Relaxed structures: P63/mmc MoS2(0001) on P4/nmm LaSF(001)

9 cells of MoS2(0001) on 5 of LaSF(001), with [1-100] along [110]; the film is strained by +3.9% and −0.1% in the plane and −0.5% along its normal. The learned potential PET-MAD placed the film on the substrate, for up to three pairs of terminations. DFT then relaxed up to 6 Å on each side of the interface, with the rest of the substrate held and the rest of the film rigid, and the same atoms of each slab alone.

The strained slab of P63/mmc MoS2(0001) alone (36 Mo and 72 S atoms), relaxed in r2SCAN+rVV10:
108
Lattice="4.0386 4.0386 0 -12.1158 8.0772 0 0 0 34.56" pbc="T T F"
S -1.644 1.72 6.512
S 1.497 2.617 6.513
S -3.888 3.963 6.512
S -0.747 4.861 6.512
S -6.131 6.207 6.512
S -2.99 7.105 6.512
S -8.375 8.451 6.513
S -5.234 9.348 6.512
S -7.478 11.592 6.513
Mo -0.305 3.059 8.048
Mo 2.837 3.957 8.048
Mo -5.689 4.405 8.048
Mo -2.548 5.303 8.048
Mo 0.593 6.201 8.048
Mo -7.933 6.649 8.048
Mo -4.792 7.547 8.048
Mo -10.177 8.893 8.048
Mo -7.035 9.79 8.048
S -1.644 1.72 9.583
S 1.498 2.618 9.583
S -3.887 3.964 9.584
S -0.746 4.861 9.584
S -6.131 6.207 9.583
S -2.99 7.105 9.584
S -8.374 8.451 9.583
S -5.233 9.349 9.583
S -7.477 11.592 9.583
S -0.309 3.052 12.653
S 2.832 3.95 12.653
S -5.694 4.399 12.653
S -2.553 5.296 12.653
S 0.588 6.193 12.653
S -7.937 6.642 12.653
S -4.796 7.54 12.653
S -10.181 8.886 12.653
S -7.04 9.783 12.653
Mo -1.649 1.712 14.193
Mo 1.492 2.61 14.193
Mo -3.892 3.956 14.193
Mo -0.751 4.853 14.193
Mo -6.136 6.2 14.193
Mo -2.995 7.097 14.193
Mo -8.38 8.443 14.193
Mo -5.239 9.341 14.193
Mo -7.482 11.584 14.193
S -0.31 3.051 15.735
S 2.832 3.948 15.735
S -5.694 4.397 15.735
S -2.553 5.295 15.735
S 0.588 6.192 15.735
S -7.938 6.641 15.735
S -4.797 7.538 15.735
S -10.182 8.884 15.735
S -7.041 9.782 15.735
S -1.649 1.712 18.826
S 1.492 2.61 18.826
S -3.893 3.956 18.826
S -0.752 4.853 18.826
S -6.136 6.199 18.826
S -2.995 7.097 18.826
S -8.38 8.443 18.826
S -5.239 9.341 18.826
S -7.483 11.584 18.826
Mo -0.309 3.053 20.366
Mo 2.832 3.95 20.366
Mo -5.694 4.399 20.366
Mo -2.553 5.296 20.366
Mo 0.588 6.194 20.366
Mo -7.938 6.642 20.366
Mo -4.796 7.54 20.366
Mo -10.181 8.886 20.366
Mo -7.04 9.783 20.366
S -1.648 1.712 21.906
S 1.493 2.61 21.906
S -3.892 3.956 21.906
S -0.751 4.853 21.906
S -6.135 6.199 21.906
S -2.994 7.097 21.906
S -8.379 8.443 21.906
S -5.238 9.341 21.906
S -7.481 11.584 21.906
S -0.307 3.055 24.956
S 2.835 3.952 24.956
S -5.691 4.401 24.956
S -2.55 5.298 24.956
S 0.591 6.196 24.956
S -7.935 6.645 24.956
S -4.794 7.542 24.956
S -10.179 8.888 24.956
S -7.038 9.786 24.956
Mo -1.646 1.714 26.496
Mo 1.495 2.611 26.496
Mo -3.889 3.957 26.496
Mo -0.748 4.855 26.496
Mo -6.133 6.201 26.496
Mo -2.992 7.098 26.496
Mo -8.377 8.445 26.496
Mo -5.236 9.342 26.496
Mo -7.479 11.586 26.496
S -0.306 3.053 28.037
S 2.836 3.95 28.037
S -5.69 4.399 28.037
S -2.549 5.297 28.037
S 0.592 6.194 28.037
S -7.934 6.643 28.037
S -4.793 7.54 28.037
S -10.178 8.886 28.037
S -7.037 9.784 28.037
